Relaxed structures from a DFT study of interstitial H near the interface of orthorhombic Hf0.5Zr0.5O2(100) on amorphous SiO2

They can include metastable forms and reference structures, such as a clean host or a free molecule. Learned potentials proposed many of the starting structures, and made any amorphous part.

A periodic cell (HHf25O174Si37Zr25, net moment 1 μB), relaxed in HSE06:
262
Lattice="11.3069 0 0 0.0483 11.343 0 0 0 25.8547" pbc="T T T"
O 9.758 7.975 0.047
O 2.948 5.983 0.107
O 11.262 10.207 0.103
O 6.773 1.066 0.197
O 5.022 7.634 0.22
O 7.329 8.857 0.221
O 9.352 1.879 0.271
O 0.428 6.787 0.319
O 4.944 4.134 0.376
O 2.504 10.897 0.389
Zr 9.194 4.12 0.901
Zr 2.413 1.825 0.985
Hf 1.19 5.002 1.03
Hf 3.603 9.254 1.018
Zr 4.678 5.821 1.288
Zr 11.338 8.553 1.274
Zr 6.853 10.677 1.294
Hf 10.481 0.584 1.446
Hf 5.933 2.787 1.356
Hf 8.25 7.397 1.373
O 4.254 1.662 1.803
O 10.956 3.712 1.848
O 6.646 6.179 1.839
O 8.805 10.766 1.757
O 1.932 8.464 1.905
O 7.717 3.318 2.419
O 5.293 10.131 2.397
O 0.929 1.083 2.475
O 2.026 3.383 2.485
O 8.959 5.591 2.539
O 3.091 5.58 2.554
O 9.876 7.94 2.585
O 4.244 7.872 2.66
O 11.034 10.22 2.716
O 6.478 1.039 2.756
O 0.683 6.213 2.941
O 7.464 8.76 2.904
O 5.297 4.157 2.97
O 9.796 1.624 3.107
O 3.017 10.8 3.088
Zr 4.58 0.57 3.632
Zr 0.253 2.843 3.633
Zr 7.201 5.042 3.564
Zr 2.484 7.331 3.65
Zr 9.266 9.705 3.733
Hf 5.659 8.721 3.948
Hf 7.96 1.792 4.032
Hf 3.405 4.142 4.039
Hf 10.309 6.32 4.037
Hf 1.256 10.877 4.013
H 5.054 6.256 4.081
O 5.95 6.58 4.399
O 3.538 2.044 4.501
O 10.331 4.251 4.523
O 1.255 8.783 4.519
O 8.092 11.104 4.541
O 0.503 1.277 5.042
O 7.295 3.557 5.035
O 5.056 10.392 5.039
O 9.544 8.113 5.061
O 1.657 3.539 5.248
O 2.573 5.822 5.159
O 8.45 5.836 5.182
O 3.972 8.089 5.242
O 10.706 10.379 5.288
O 6.202 1.304 5.358
O 6.957 8.84 5.641
O 4.659 4.269 5.731
O 2.465 11.104 5.743
O 9.17 2.034 5.761
O 0.09 6.533 5.774
Zr 2.292 1.813 6.297
Zr 9.085 4.094 6.294
Zr 4.489 6.297 6.299
Zr 0.052 8.63 6.285
Zr 6.841 10.905 6.312
Hf 10.356 0.639 6.625
Hf 8.091 7.438 6.593
Hf 3.63 9.677 6.623
Hf 5.833 2.884 6.669
Hf 1.301 5.132 6.687
O 6.397 6.266 7.088
O 1.899 8.573 7.137
O 4.115 1.77 7.209
O 10.901 3.974 7.185
O 8.66 10.862 7.187
O 0.807 1.146 7.61
O 7.599 3.451 7.708
O 3.093 5.664 7.723
O 9.857 7.982 7.653
O 5.383 10.25 7.651
O 8.747 5.709 7.824
O 11.014 10.23 7.837
O 4.222 8.013 7.89
O 6.495 1.176 7.993
O 1.952 3.403 7.955
O 7.489 8.601 8.309
O 9.75 1.765 8.433
O 5.217 3.991 8.418
O 0.72 6.297 8.358
O 3.05 10.838 8.38
Zr 6.904 5.245 8.894
Zr 2.471 7.45 8.896
Zr 9.2 9.756 8.891
Zr 4.715 0.656 8.972
Zr 0.148 2.89 8.967
Hf 10.174 6.442 9.184
Hf 1.202 10.843 9.156
Hf 5.675 8.721 9.287
Hf 7.909 1.946 9.357
Hf 3.394 4.058 9.361
O 5.677 6.631 9.683
O 1.192 8.794 9.662
O 10.29 4.378 9.827
O 3.515 1.987 10.005
O 8.277 11.3 9.98
O 0.617 1.232 10.117
O 9.578 8.181 10.236
O 5.15 10.486 10.245
O 2.705 5.848 10.27
O 7.282 3.73 10.403
O 8.385 5.998 10.391
O 10.692 10.4 10.367
O 6.175 1.476 10.638
O 1.584 3.563 10.638
O 3.873 8.22 10.562
O 7.004 8.982 10.936
O 11.286 6.579 11.016
O 9.14 2.238 11.143
O 4.641 4.329 11.051
O 2.252 10.869 11.127
Zr 0.103 8.688 11.449
Zr 2.154 1.571 11.526
Zr 9.017 4.304 11.487
Zr 4.434 6.425 11.454
Hf 9.96 0.435 11.669
Zr 6.718 10.987 11.683
Hf 8.211 7.585 11.832
Hf 1.203 5.292 11.859
Hf 5.883 3.071 12.112
O 6.363 6.412 12.153
O 1.79 8.265 12.293
Hf 3.327 9.521 12.318
O 10.838 4.016 12.518
O 0.245 1.509 12.608
O 8.431 11.151 12.597
O 2.979 5.843 12.837
O 9.867 8.213 12.884
O 10.942 10.357 12.943
O 3.439 1.019 12.98
O 8.758 5.834 12.98
O 6.054 1.294 13.139
O 5.139 10.421 13.08
O 7.431 3.843 13.225
O 4.597 7.766 13.187
O 1.866 3.297 13.281
Si 0.253 2.894 13.415
O 7.269 8.321 13.524
O 4.506 3.445 13.572
Si 6.089 7.272 13.569
Si 4.763 0.531 13.785
O 0.777 5.871 13.781
Si 10.315 9.307 14.02
Si 7.797 5.187 14.139
O 2.69 9.878 14.184
Si 2.252 6.145 14.328
Si 3.142 3.53 14.388
O 6.476 6.057 14.611
O 0.286 8.754 14.821
O 11.01 2.692 14.869
O 9.188 9.622 15.134
O 2.872 4.909 15.175
O 2.504 7.462 15.203
Si 1.854 8.951 15.187
O 4.734 0.681 15.412
O 2.849 2.376 15.488
O 8.681 5.013 15.476
O 0.346 0.31 15.99
Si 11.046 1.783 16.201
Si 4.085 1.839 16.375
O 5.055 3.145 16.54
O 9.513 7.372 16.452
O 9.498 1.591 16.613
Si 9.21 8.96 16.627
Si 9.396 5.786 16.719
O 1.769 9.569 16.703
O 10.789 5.029 17.053
Si 0.537 10.513 17.157
O 0.532 2.654 17.305
O 7.483 3.063 17.355
O 7.787 9.157 17.424
O 10.443 9.701 17.394
Si 6.021 3.578 17.76
O 3.657 1.408 17.884
Si 8.699 2.173 17.883
Si 11.077 3.829 18.117
O 6.072 5.157 18.139
O 8.608 5.577 18.095
O 0.792 0.009 18.514
O 8.113 0.935 18.72
O 9.735 3.112 18.711
Si 7.085 8.916 18.891
Si 7.314 5.808 18.992
O 5.531 2.758 19.06
O 5.477 9.082 19.18
O 0.667 4.341 19.33
O 7.297 7.377 19.285
Si 4.231 1.852 19.354
O 1.318 6.893 19.681
O 7.816 9.938 19.908
Si 8.468 0.04 20.009
O 0.596 9.364 20.031
Si 0.331 10.938 19.991
O 4.688 0.536 20.145
O 10.085 11.213 20.15
O 3.282 2.654 20.41
O 7.445 5.042 20.4
Si 1.177 5.435 20.368
O 3.114 8.717 20.415
Si 1.579 8.231 20.556
Si 4.717 8.804 20.606
O 2.636 5.082 20.931
O 1.009 0.398 21.172
O 7.986 0.843 21.297
O 5.077 4.332 21.268
O 5.245 7.458 21.337
Si 3.558 3.889 21.459
Si 4.688 0.168 21.726
Si 6.595 4.597 21.695
O 0.194 5.542 21.655
O 5.079 9.945 21.701
O 1.081 7.96 22.076
O 7.253 3.242 22.253
O 3.272 0.413 22.402
Si 7.247 1.649 22.443
O 5.746 1.067 22.549
Si 1.699 0.621 22.6
O 6.552 5.769 22.813
Si 0.485 6.639 22.819
Si 5.524 7.021 22.872
O 3.331 3.652 23.051
O 1.383 2.091 23.203
O 4.15 6.673 23.624
O 10.454 6.787 23.7
O 6.227 8.216 23.733
O 1.256 10.877 23.709
O 8.088 1.385 23.803
O 1.668 6.226 23.818
Si 2.494 2.828 24.172
Si 2.887 6.926 24.628
O 3.308 1.723 25.002
O 2.745 8.452 25.143
Si 5.943 8.67 25.237
Si 7.959 1.896 25.302
Si 10.266 6.448 25.288
Si 1.182 11.052 25.298
O 1.883 3.561 25.546
O 10.752 4.814 25.548
O 5.266 10.088 25.635
O 7.484 3.4 25.651
O 0.617 1.174 25.806
O 8.7 5.904 25.8

A periodic cell (HHf25O174Si37Zr25, net moment 1 μB), relaxed in HSE06:
262
Lattice="11.3069 0 0 0.0483 11.343 0 0 0 25.8547" pbc="T T T"
O 11.196 10.265 0.051
O 6.758 1.045 0.188
O 2.88 5.993 0.18
O 4.965 7.639 0.237
O 7.268 8.857 0.237
O 9.32 1.877 0.279
O 0.334 6.782 0.322
O 4.912 4.116 0.406
O 2.446 10.918 0.382
Hf 1.077 4.958 0.938
Zr 2.426 1.838 0.954
Zr 9.116 4.122 0.952
Hf 3.553 9.302 1.075
Zr 11.283 8.601 1.19
Zr 4.671 5.825 1.281
Zr 6.847 10.673 1.302
Hf 10.471 0.619 1.448
Hf 5.93 2.771 1.378
Hf 8.216 7.397 1.379
O 4.255 1.614 1.783
O 10.911 3.664 1.815
O 8.811 10.752 1.761
O 6.601 6.195 1.869
O 1.844 8.438 1.902
O 7.712 3.322 2.437
O 2.039 3.418 2.431
O 5.313 10.095 2.41
O 0.944 1.111 2.461
O 9.864 7.94 2.525
O 8.91 5.617 2.577
O 3.28 5.588 2.685
O 4.15 7.93 2.663
O 11.058 10.227 2.706
O 6.488 1.019 2.758
O 0.745 6.02 2.89
O 7.477 8.727 2.937
O 5.325 4.023 3.011
O 3.018 10.768 3.014
O 9.806 1.627 3.12
Zr 4.598 0.513 3.614
Zr 0.269 2.885 3.615
Zr 2.439 7.274 3.578
Zr 7.088 5.124 3.654
Zr 9.275 9.705 3.721
Hf 7.964 1.82 4.031
Hf 3.457 4.071 4.029
Hf 10.348 6.354 4
H 0.352 8.095 3.963
Hf 5.654 8.598 3.969
Hf 1.271 10.947 3.986
O 3.524 1.997 4.467
O 10.378 4.267 4.528
O 5.86 6.543 4.469
O 8.131 11.111 4.541
O 1.425 8.883 4.579
O 0.521 1.317 5.031
O 5.074 10.356 5.025
O 7.323 3.576 5.064
O 2.763 5.822 5.121
O 9.541 8.131 5.078
O 1.709 3.562 5.238
O 8.506 5.846 5.209
O 3.979 8.078 5.274
O 10.763 10.379 5.275
O 6.221 1.304 5.352
O 4.709 4.275 5.714
O 0.197 6.553 5.739
O 6.964 8.835 5.667
O 2.507 11.133 5.713
O 9.193 2.046 5.758
Zr 2.324 1.819 6.296
Zr 9.131 4.107 6.288
Zr 4.588 6.352 6.284
Zr 0.066 8.643 6.311
Zr 6.865 10.893 6.291
Hf 10.374 0.647 6.611
Hf 8.125 7.44 6.587
Hf 3.652 9.691 6.603
Hf 5.881 2.892 6.67
Hf 1.375 5.146 6.66
O 6.436 6.256 7.111
O 4.149 1.78 7.197
O 10.958 4.002 7.178
O 1.918 8.601 7.15
O 8.688 10.857 7.179
O 0.833 1.148 7.591
O 9.899 7.975 7.649
O 5.406 10.257 7.646
O 7.645 3.456 7.721
O 3.155 5.681 7.689
O 8.784 5.713 7.838
O 11.036 10.232 7.835
O 1.996 3.413 7.944
O 4.272 8.004 7.871
O 6.532 1.18 7.989
O 0.769 6.296 8.343
O 7.526 8.602 8.315
O 9.786 1.773 8.422
O 5.26 3.988 8.419
O 3.078 10.852 8.365
Zr 6.954 5.24 8.911
Zr 2.51 7.451 8.884
Zr 9.223 9.761 8.894
Zr 4.752 0.659 8.959
Zr 0.187 2.9 8.951
Hf 1.234 10.839 9.148
Hf 10.221 6.435 9.184
Hf 3.439 4.057 9.35
Hf 5.711 8.727 9.284
Hf 7.945 1.951 9.352
O 5.718 6.636 9.682
O 1.226 8.79 9.661
O 10.329 4.376 9.829
O 3.554 1.992 9.998
O 8.315 11.303 9.977
O 0.659 1.235 10.099
O 9.615 8.178 10.23
O 5.183 10.491 10.239
O 2.746 5.848 10.253
O 7.318 3.731 10.41
O 8.428 5.995 10.399
O 10.727 10.401 10.367
O 3.905 8.224 10.547
O 6.211 1.479 10.633
O 1.62 3.563 10.628
O 7.039 8.986 10.933
O 4.678 4.333 11.046
O 11.327 6.578 11.012
O 9.175 2.238 11.141
O 2.284 10.868 11.116
Zr 4.469 6.429 11.443
Zr 0.135 8.689 11.447
Zr 2.188 1.573 11.511
Zr 9.054 4.302 11.495
Hf 9.989 0.434 11.668
Zr 6.747 10.991 11.681
Hf 8.242 7.585 11.83
Hf 1.241 5.286 11.85
Hf 5.916 3.072 12.107
O 6.395 6.412 12.149
O 1.824 8.268 12.29
Hf 3.358 9.526 12.314
O 10.873 4.013 12.518
O 0.28 1.506 12.596
O 8.459 11.153 12.595
O 3.014 5.843 12.825
O 9.897 8.211 12.88
O 10.965 10.356 12.947
O 3.469 1.016 12.969
O 8.788 5.834 12.988
O 6.085 1.295 13.133
O 5.171 10.422 13.078
O 7.46 3.843 13.225
O 4.627 7.771 13.174
O 1.898 3.298 13.271
Si 0.287 2.888 13.41
O 7.298 8.321 13.52
O 4.536 3.441 13.566
Si 6.118 7.274 13.563
Si 4.793 0.533 13.779
O 0.811 5.87 13.77
Si 10.338 9.303 14.021
Si 7.819 5.187 14.141
O 2.715 9.882 14.179
Si 2.286 6.146 14.317
Si 3.171 3.53 14.38
O 6.497 6.058 14.607
O 0.311 8.747 14.816
O 11.042 2.679 14.863
O 9.208 9.609 15.136
O 2.904 4.91 15.165
O 2.537 7.462 15.191
Si 1.88 8.948 15.179
O 4.763 0.689 15.405
O 2.869 2.375 15.475
O 8.691 5.007 15.485
O 0.356 0.297 15.991
Si 11.059 1.772 16.197
Si 4.105 1.844 16.365
O 5.061 3.159 16.539
O 9.521 7.361 16.459
O 9.506 1.588 16.595
Si 9.219 8.949 16.631
Si 9.404 5.777 16.731
O 1.791 9.56 16.696
O 10.795 5.015 17.058
Si 0.553 10.495 17.152
O 0.538 2.639 17.309
O 7.493 3.071 17.332
O 7.797 9.149 17.435
O 10.459 9.683 17.393
Si 6.035 3.581 17.758
O 3.673 1.402 17.868
Si 8.698 2.167 17.862
Si 11.078 3.812 18.12
O 8.622 5.574 18.114
O 6.091 5.155 18.16
O 0.862 11.318 18.514
O 8.093 0.934 18.692
O 9.733 3.094 18.704
Si 7.08 8.913 18.899
O 5.554 2.743 19.049
Si 7.331 5.809 19.015
O 5.466 9.048 19.184
Si 4.247 1.844 19.337
O 0.657 4.322 19.34
O 7.314 7.38 19.305
O 1.279 6.884 19.691
O 7.783 9.959 19.911
Si 8.451 0.055 19.993
Si 0.315 10.926 19.984
O 4.697 0.527 20.13
O 0.558 9.352 20.072
O 10.069 11.217 20.108
O 3.292 2.653 20.382
O 7.46 5.062 20.433
Si 1.164 5.421 20.375
O 3.086 8.709 20.403
Si 1.554 8.217 20.57
Si 4.689 8.784 20.606
O 2.633 5.081 20.915
O 0.985 0.408 21.152
O 5.077 4.347 21.224
O 7.993 0.881 21.277
Si 3.565 3.89 21.428
O 5.187 7.439 21.363
Si 4.683 0.157 21.709
Si 6.579 4.611 21.706
O 0.198 5.51 21.675
O 5.058 9.932 21.69
O 1.082 7.926 22.096
O 7.22 3.25 22.27
O 3.26 0.412 22.37
Si 7.237 1.655 22.436
O 5.746 1.047 22.535
Si 1.689 0.631 22.571
O 6.497 5.767 22.84
Si 0.465 6.613 22.837
Si 5.463 7.016 22.903
O 3.354 3.645 23.019
O 1.383 2.107 23.158
O 4.096 6.668 23.675
O 10.41 6.763 23.683
O 1.236 10.903 23.689
O 8.076 1.39 23.797
O 6.162 8.221 23.752
O 1.621 6.214 23.876
Si 2.499 2.827 24.131
Si 2.835 6.934 24.688
O 3.302 1.718 24.968
O 2.676 8.46 25.188
Si 7.936 1.889 25.3
Si 10.192 6.445 25.273
Si 5.877 8.68 25.257
Si 1.142 11.098 25.273
O 1.873 3.565 25.484
O 10.679 4.798 25.528
O 7.449 3.39 25.662
O 5.201 10.095 25.658
O 0.598 1.219 25.795
O 8.645 5.897 25.818
O 9.686 7.988 25.849

A periodic cell (HHf25O174Si37Zr25, charge -1), relaxed in HSE06:
262
Lattice="11.3069 0 0 0.0483 11.343 0 0 0 25.8547" pbc="T T T"
O 11.168 10.303 0.015
O 6.751 1.055 0.178
O 2.862 5.998 0.218
O 7.246 8.871 0.238
O 9.314 1.887 0.27
O 0.307 6.794 0.34
O 4.934 7.657 0.288
O 4.912 4.156 0.395
O 2.421 10.939 0.373
Zr 9.108 4.13 0.947
Hf 1.062 4.959 0.933
Zr 2.432 1.849 0.958
Zr 11.259 8.644 1.159
Hf 3.541 9.357 1.153
Zr 4.655 5.836 1.332
Zr 6.85 10.687 1.305
Hf 10.479 0.642 1.447
Hf 5.919 2.8 1.365
Hf 8.209 7.416 1.378
O 8.823 10.761 1.749
O 4.267 1.637 1.758
O 10.904 3.65 1.791
O 6.596 6.224 1.87
O 1.783 8.494 1.954
O 0.951 1.142 2.448
O 7.707 3.332 2.422
O 2.05 3.455 2.401
O 5.322 10.103 2.397
O 9.87 7.957 2.503
O 8.913 5.633 2.564
O 3.273 5.67 2.748
O 4.066 8.011 2.738
O 11.084 10.249 2.688
O 6.487 1.036 2.753
O 0.731 5.97 2.882
O 7.484 8.743 2.923
O 3.033 10.836 2.935
O 5.306 4.069 2.979
O 9.804 1.637 3.112
Zr 4.609 0.54 3.626
Zr 0.274 2.898 3.601
Zr 2.284 7.33 3.619
Zr 7.1 5.131 3.652
Zr 9.29 9.713 3.701
Hf 7.968 1.817 4.03
Hf 3.446 4.129 4.038
Hf 10.35 6.363 3.993
Hf 5.652 8.579 3.966
Hf 1.322 10.954 3.995
H 0.266 7.912 4.081
O 3.547 2.062 4.434
O 10.349 4.244 4.502
O 5.892 6.521 4.461
O 8.145 11.116 4.525
O 1.866 9.082 4.809
O 0.522 1.323 5.013
O 5.063 10.342 4.97
O 7.313 3.57 5.057
O 9.497 8.129 5.068
O 1.696 3.593 5.217
O 8.512 5.838 5.207
O 2.727 5.872 5.18
O 10.812 10.348 5.211
O 6.207 1.29 5.345
O 4.141 8.03 5.366
O 4.705 4.277 5.711
O 6.981 8.839 5.66
O 2.607 11.283 5.684
O 9.189 2.038 5.755
O 0.116 6.459 5.803
Zr 0.124 8.562 6.126
Zr 2.327 1.871 6.283
Zr 9.143 4.101 6.275
Zr 4.606 6.328 6.33
Zr 6.838 10.857 6.278
Hf 3.513 9.629 6.495
Hf 10.384 0.629 6.587
Hf 8.15 7.447 6.581
Hf 5.887 2.885 6.663
Hf 1.384 5.137 6.697
O 6.459 6.267 7.126
O 4.146 1.826 7.201
O 10.959 3.962 7.171
O 1.875 8.497 7.2
O 8.688 10.853 7.15
O 0.832 1.162 7.569
O 9.938 7.98 7.626
O 5.352 10.239 7.583
O 7.652 3.445 7.717
O 3.175 5.65 7.736
O 8.798 5.708 7.834
O 11.054 10.24 7.791
O 1.994 3.412 7.949
O 4.239 7.998 7.914
O 6.518 1.162 7.98
O 7.533 8.617 8.306
O 3.042 10.825 8.322
O 9.785 1.744 8.415
O 5.277 3.999 8.415
O 0.781 6.235 8.392
Zr 9.263 9.753 8.84
Zr 4.714 0.618 8.895
Zr 0.176 2.883 8.941
Zr 6.967 5.235 8.907
Zr 2.506 7.436 8.915
Hf 1.217 10.827 9.123
Hf 10.225 6.444 9.167
Hf 5.702 8.721 9.246
Hf 7.937 1.93 9.338
Hf 3.45 4.048 9.346
O 5.724 6.628 9.689
O 1.225 8.788 9.681
O 10.324 4.367 9.821
O 3.556 1.968 9.98
O 8.321 11.286 9.968
O 0.664 1.22 10.087
O 9.608 8.179 10.222
O 5.193 10.482 10.195
O 2.754 5.827 10.28
O 7.323 3.722 10.41
O 8.431 5.991 10.393
O 10.727 10.393 10.35
O 6.225 1.47 10.636
O 1.622 3.549 10.627
O 3.906 8.214 10.582
O 7.013 8.967 10.943
O 4.685 4.313 11.048
O 11.32 6.571 11.018
O 9.18 2.229 11.128
O 2.3 10.857 11.116
Zr 0.125 8.681 11.441
Zr 2.195 1.559 11.491
Zr 9.063 4.295 11.479
Zr 4.481 6.416 11.45
Hf 9.977 0.423 11.646
Zr 6.746 10.977 11.652
Hf 1.243 5.276 11.841
Hf 8.234 7.581 11.817
Hf 5.931 3.055 12.096
O 6.405 6.391 12.16
O 1.804 8.261 12.31
Hf 3.347 9.506 12.307
O 10.875 4.001 12.512
O 0.28 1.492 12.585
O 8.454 11.141 12.584
O 3.011 5.837 12.829
O 9.886 8.206 12.88
O 10.957 10.352 12.939
O 3.466 1.027 12.972
O 8.796 5.823 12.982
O 6.089 1.282 13.132
O 5.155 10.416 13.055
O 7.473 3.824 13.228
O 4.634 7.744 13.198
O 1.903 3.29 13.265
Si 0.295 2.874 13.394
O 7.304 8.303 13.531
O 4.549 3.438 13.57
Si 6.127 7.254 13.573
Si 4.791 0.526 13.764
O 0.806 5.855 13.769
Si 10.327 9.302 14.012
Si 7.833 5.172 14.132
O 2.715 9.871 14.187
Si 2.279 6.135 14.314
Si 3.177 3.525 14.368
O 6.512 6.038 14.616
O 0.296 8.754 14.823
O 11.059 2.676 14.855
O 9.199 9.611 15.134
O 2.904 4.901 15.164
O 2.516 7.45 15.199
Si 1.87 8.94 15.175
O 4.766 0.679 15.396
O 2.875 2.374 15.473
O 8.706 4.998 15.482
O 0.361 0.297 15.992
Si 11.071 1.776 16.189
Si 4.112 1.836 16.353
O 5.071 3.15 16.538
O 9.511 7.361 16.464
O 9.517 1.594 16.589
Si 9.211 8.95 16.625
Si 9.404 5.774 16.728
O 1.78 9.549 16.699
O 10.799 5.022 17.066
Si 0.546 10.49 17.148
O 0.544 2.644 17.309
O 7.502 3.07 17.332
O 7.788 9.151 17.434
O 10.447 9.686 17.393
Si 6.042 3.574 17.756
O 3.681 1.397 17.86
Si 8.709 2.166 17.857
Si 11.084 3.815 18.121
O 8.621 5.569 18.113
O 6.093 5.146 18.169
O 0.849 11.315 18.511
O 8.108 0.927 18.682
O 9.74 3.092 18.705
Si 7.077 8.913 18.899
O 5.565 2.73 19.046
Si 7.333 5.807 19.018
O 5.463 9.04 19.196
Si 4.252 1.838 19.329
O 0.654 4.328 19.347
O 7.315 7.38 19.301
O 1.278 6.889 19.7
O 7.78 9.96 19.909
Si 8.45 0.057 19.993
Si 0.313 10.93 19.985
O 4.696 0.52 20.123
O 0.559 9.356 20.082
O 10.066 11.213 20.126
O 3.3 2.653 20.371
O 7.465 5.079 20.446
Si 1.169 5.424 20.383
O 3.086 8.716 20.413
Si 1.554 8.22 20.583
Si 4.689 8.783 20.622
O 2.644 5.082 20.901
O 0.99 0.425 21.137
O 5.083 4.348 21.206
O 7.981 0.893 21.265
Si 3.572 3.889 21.419
O 5.171 7.441 21.389
Si 4.683 0.162 21.706
Si 6.575 4.623 21.714
O 0.215 5.508 21.69
O 5.066 9.938 21.695
O 1.086 7.926 22.106
O 7.221 3.261 22.269
O 3.258 0.413 22.357
Si 7.234 1.665 22.435
O 5.741 1.063 22.525
Si 1.689 0.648 22.561
O 6.472 5.768 22.855
Si 0.47 6.616 22.856
Si 5.438 7.02 22.936
O 3.365 3.65 23.009
O 1.39 2.129 23.135
O 4.073 6.68 23.71
O 10.404 6.77 23.68
O 1.226 10.926 23.674
O 8.073 1.394 23.79
O 6.131 8.224 23.784
O 1.615 6.227 23.905
Si 2.502 2.838 24.126
Si 2.818 6.954 24.739
O 3.3 1.721 24.952
O 2.638 8.472 25.241
Si 7.93 1.897 25.296
Si 10.179 6.457 25.275
Si 5.837 8.691 25.29
Si 1.129 11.127 25.261
O 1.876 3.579 25.466
O 10.669 4.808 25.514
O 7.445 3.401 25.641
O 5.166 10.11 25.67
O 0.593 1.251 25.779
O 8.637 5.907 25.814
O 9.664 8.007 25.822
